Relaxed surfaces of K5CuO4 (P-1)

Miller indices refer to the conventional cell with roughly a = 6.1 Å, b = 8.5 Å, c = 8.7 Å, alpha = 92.8°, beta = 108.1°, gamma = 109.5°. A slab's termination, or an adsorbate's site, needn't be the most stable one. Unless it was free, the lattice is the bulk crystal's, which may come from another functional.

A (001) slab (4 Cu, 20 K and 16 O atoms), relaxed in r2SCAN+U:
40
Lattice="6.091 0 0 -2.8476 8.0323 0 0 0 30.052" pbc="T T F"
K 2.563 4.494 7.783
K -0.012 7.776 7.889
O 3.542 2.24 8.396
O -2.131 6.478 8.678
K -0.184 0.965 8.886
K -0.842 4.226 9.248
O 1.725 3.434 10.041
Cu 2.872 1.945 10.079
O 3.818 0.389 10.238
K 2.104 6.112 10.696
K -1.1 7.097 11.208
O 0.016 4.775 11.567
Cu 0.957 3.229 11.748
O 2.162 1.779 11.813
K 4.747 0.86 12.573
K 3.941 4.141 12.742
O 3.196 6.666 13.272
O 0.203 2.901 13.393
K 0.954 5.428 14.049
K 1.394 0.718 14.088
K -0.207 3.048 15.964
K 3.476 6.37 16.003
O 0.984 0.865 16.659
O 1.234 5.132 16.78
K 0.489 7.657 17.31
K 2.531 2.907 17.479
O 5.115 1.987 18.239
Cu 0.229 0.537 18.304
O -1.677 7.024 18.485
K -0.56 4.701 18.844
K 2.326 5.687 19.356
O 3.46 3.378 19.814
O 5.553 0.333 20.011
Cu 4.406 1.822 19.973
K -0.818 7.573 20.804
K 1.371 2.801 21.166
O 0.47 5.32 21.374
O 3.736 1.526 21.656
K 4.442 4.023 22.163
K 1.867 7.305 22.269

A (100) slab (4 Cu, 20 K and 16 O atoms), relaxed in r2SCAN+U:
40
Lattice="8.5222 0 0 -0.4328 8.7233 0 0 0 25.9602" pbc="T T F"
K 4.873 0.675 7.908
K 2.911 5.38 8.034
O 4.284 7.167 9.023
O 6.927 1.327 9.141
K 6.953 7.557 9.142
K 7.316 3.753 9.225
O 3.251 0.626 9.83
Cu 2.736 7.54 9.994
K 0.797 1.273 10.129
K 3.501 3.127 10.46
O 2.657 5.733 10.469
O 0.896 3.81 10.728
Cu 0.838 5.642 10.731
O 1.013 7.515 10.769
O 7.561 5.709 10.93
K 5.478 0.921 11.341
K 5.076 5.983 11.438
O 4.832 3.481 12.583
K 7.446 3.746 12.721
K 7.769 7.433 12.855
K 2.304 4.021 13.105
K 2.627 7.709 13.239
O 5.241 7.974 13.378
K 4.997 5.472 14.522
K 5.027 1.81 14.62
O 2.512 5.745 15.03
O 0.538 3.94 15.191
Cu 0.713 5.813 15.23
O 0.655 7.645 15.232
O 7.416 5.722 15.491
K 6.572 8.327 15.501
K 1.186 1.458 15.831
Cu 7.337 3.915 15.966
O 7.255 2.105 16.131
K 2.757 7.702 16.735
O 3.579 1.405 16.819
K 3.12 3.898 16.818
O 5.789 4.288 16.937
K 7.161 6.075 17.927
K 5.632 2.056 18.052

A (10-1) slab (4 Cu, 20 K and 16 O atoms), relaxed in r2SCAN+U:
40
Lattice="8.5222 0 0 -2.4681 8.6144 0 0 0 25.7116" pbc="T T F"
K -1.054 5.56 8.338
O -0.922 8.301 8.406
K 7.523 0.256 8.546
K 1.56 2.367 8.648
O 2.515 8.459 8.556
Cu 0.811 8.056 8.668
K 5.124 2.497 9.164
O -0.822 3.077 9.194
K 3.321 6.053 9.426
O 0.773 6.709 9.858
O 3.045 3.633 10.546
K 0.628 4.424 10.96
O 4.914 7.383 11.088
K -1.143 8.121 11.095
K 2.42 8.264 11.355
K 7.449 1.622 11.469
O 4.934 2.182 11.699
Cu 3.139 2.381 11.904
K 5.198 4.801 11.877
O 1.336 2.514 12.446
O 3.115 1.093 13.265
Cu 1.312 1.226 13.807
K 5.307 7.42 13.835
O 8.04 1.425 14.013
K 5.525 1.985 14.242
K -0.436 3.957 14.357
K 3.127 4.1 14.617
O 5.591 4.838 14.624
K 1.355 7.797 14.751
O -1.061 8.588 15.166
O 1.21 5.512 15.853
K -1.337 6.168 16.285
O 5.274 0.53 16.518
K 7.849 1.11 16.548
Cu 1.172 4.166 17.044
K 2.892 1.24 17.063
K 5.451 3.351 17.165
O -0.532 3.762 17.156
O 2.906 3.92 17.306
K 3.037 6.661 17.373

A (10-4) slab (10 Cu, 50 K and 40 O atoms), relaxed in r2SCAN+U with the first 52 atoms held:
100
Lattice="8.5222 0 0 -0.0518 21.5416 0 0 0 28.8456" pbc="T T F"
K 4.806 2.778 11.98
O 3.078 5.078 12.001
O 8.044 6.066 12.135
O 3.598 13.873 12.139
Cu 1.298 5.668 12.179
K 5.09 16.067 12.155
O 7.34 2.06 12.347
Cu 1.118 10.265 12.308
K 5.797 21.407 12.331
O 2.894 9.867 12.351
O 7.86 10.856 12.486
K 6.133 13.155 12.507
K 5.45 9.477 12.578
K 0.984 13.522 12.601
K 1.159 17.122 12.646
O 7.552 15.429 12.654
K 7.744 4.123 14.02
O 1.351 5.816 14.012
K 7.92 7.722 14.065
K 3.453 11.767 14.088
K 2.77 8.089 14.159
O 1.043 10.389 14.181
O 6.009 11.377 14.315
O 1.563 19.184 14.319
K 3.055 21.379 14.335
Cu 7.785 10.979 14.358
K 3.813 5.177 14.511
O 5.305 7.371 14.527
O 0.859 15.178 14.531
Cu 7.605 15.576 14.487
O 5.825 16.167 14.665
K 4.098 18.466 14.686
K 7.698 0.891 14.826
K 3.415 14.788 14.757
K 7.47 18.833 14.781
O 5.517 20.74 14.833
K 5.709 9.434 16.199
O 7.838 11.127 16.192
K 5.884 13.033 16.244
K 0.735 13.4 16.339
K 1.418 17.078 16.268
O 7.53 15.7 16.36
O 8.102 2.954 16.498
K 1.071 5.148 16.515
Cu 5.75 16.29 16.538
O 3.974 16.688 16.494
K 1.778 10.488 16.69
O 3.27 12.682 16.706
O 7.346 20.489 16.71
Cu 5.57 20.887 16.667
O 3.789 21.478 16.845
K 2.114 2.236 16.866
K 0.669 5.297 7.832
K 1.674 2.331 7.902
O 7.85 3.196 8.146
K 5.215 2.968 8.201
O 3.082 4.763 8.307
K 5.156 6.47 8.352
K 7.531 1.006 9.502
O 1.579 0.498 9.832
O 5.025 0.687 9.898
K 7.149 10.621 9.939
O 5.705 8.479 10.024
Cu 3.144 4.961 10.125
Cu 3.312 0.544 10.227
O 4.925 4.634 10.16
O 1.358 5.533 10.313
K 8.255 7.774 10.292
K 3.041 8.344 10.289
K 7.397 4.134 10.487
O 1.062 10.168 10.483
K 3.103 11.852 10.531
K 1.322 2.587 11.567
K 5.481 6.475 11.908
O 3.21 0.667 12.021
K 1.064 20.716 11.976
O 3.71 4.347 16.825
K 5.804 5.839 16.869
K 1.387 20.08 16.938
K 5.597 2.426 17.278
K 3.765 14.703 18.314
K 8.045 0.88 18.359
O 5.806 16.387 18.363
O 5.51 21.022 18.533
Cu 3.607 4.47 18.619
K 3.827 18.212 18.557
K 7.135 18.781 18.554
Cu 3.776 0.053 18.72
O 1.995 0.38 18.686
O 1.163 18.076 18.821
O 1.895 4.326 18.948
K 8.241 15.934 18.906
O 5.341 4.516 19.014
K 7.911 4.008 19.344
O 3.838 0.251 20.539
K 1.711 20.085 20.494
K 1.705 2.046 20.645
O 7.591 1.817 20.7
K 5.246 2.683 20.944
K 6.199 21.258 21.013
